Relaxed point defects in Se5In3Cu (Pm)

Each is one defect in a periodic cell, named by the atoms that it adds and removes. Nearby atoms may have rearranged, and its site needn't be the most stable one. Unless it was free, the lattice is the bulk crystal's, which may come from another functional.

One Cu vacancy (Cu7In24Se40), relaxed in r2SCAN+rVV10:
71
Lattice="7.0343 -8.1485 0.0136 0 16.297 0 0.0035 0 16.3808" pbc="T T T"
Se 3.403 -2.192 0.069
Se 3.411 2.186 0.066
Se 0.207 4.074 0.063
Se 3.411 5.962 0.066
Se 3.403 10.34 0.069
Se 0.207 12.223 0.084
In 5.823 -6.043 0.909
In 5.823 -2.106 0.909
In 5.822 2.108 0.934
In 5.822 6.041 0.934
In 2.434 -0.001 1.023
In 2.434 8.15 1.023
Cu 2.37 4.074 1.18
Cu 2.37 12.223 1.202
Se 5.833 -6.145 3.535
Se 5.833 -2.003 3.535
Se 2.332 0.025 3.645
Se 5.842 2.027 3.565
Se 2.339 4.074 3.565
Se 5.842 6.122 3.565
Se 2.332 8.123 3.645
Se 2.354 12.223 3.588
In 4.715 -4.074 4.986
In 4.657 4.074 4.994
In 4.722 0 5.072
In 1.077 2.144 5.086
In 1.077 6.004 5.086
In 4.722 8.148 5.072
In 1.126 10.231 5.059
In 1.126 14.214 5.059
Se 3.501 -2.031 6.488
Se 7.029 0 6.516
Se 3.491 2.036 6.494
Se 6.95 4.074 6.528
Se 3.491 6.112 6.494
Se 7.029 8.149 6.516
Se 3.501 10.18 6.488
Se 6.913 -4.074 6.557
Cu 6.977 -0.061 8.913
Cu 6.954 4.074 8.906
Cu 6.977 8.21 8.913
In 3.637 -1.954 9.084
In 3.546 2.015 9.093
In 3.546 6.134 9.093
In 3.637 10.103 9.084
Se 6.097 -6.009 9.719
Se 6.097 -2.139 9.719
Se 6.041 2.018 9.752
Se 2.116 4.074 9.813
Se 6.041 6.13 9.752
Se 2.206 12.223 9.805
Se 2.16 -0.005 9.951
Se 2.16 8.153 9.951
In 5.922 -6.199 12.306
In 5.922 -1.949 12.306
Cu 2.355 0.012 12.361
In 5.916 1.957 12.384
In 5.916 6.192 12.384
Cu 2.355 8.136 12.361
In 2.284 4.074 12.47
In 2.303 12.223 12.493
Se 4.557 -0.011 13.325
Se 4.557 8.159 13.325
Se 4.759 -4.074 13.374
Se 1.245 1.9 13.359
Se 4.735 4.074 13.402
Se 1.245 6.249 13.359
Se 1.261 10.042 13.354
Se 1.261 14.403 13.354
Se 0.024 -0.007 16.332
Se 0.024 8.155 16.332
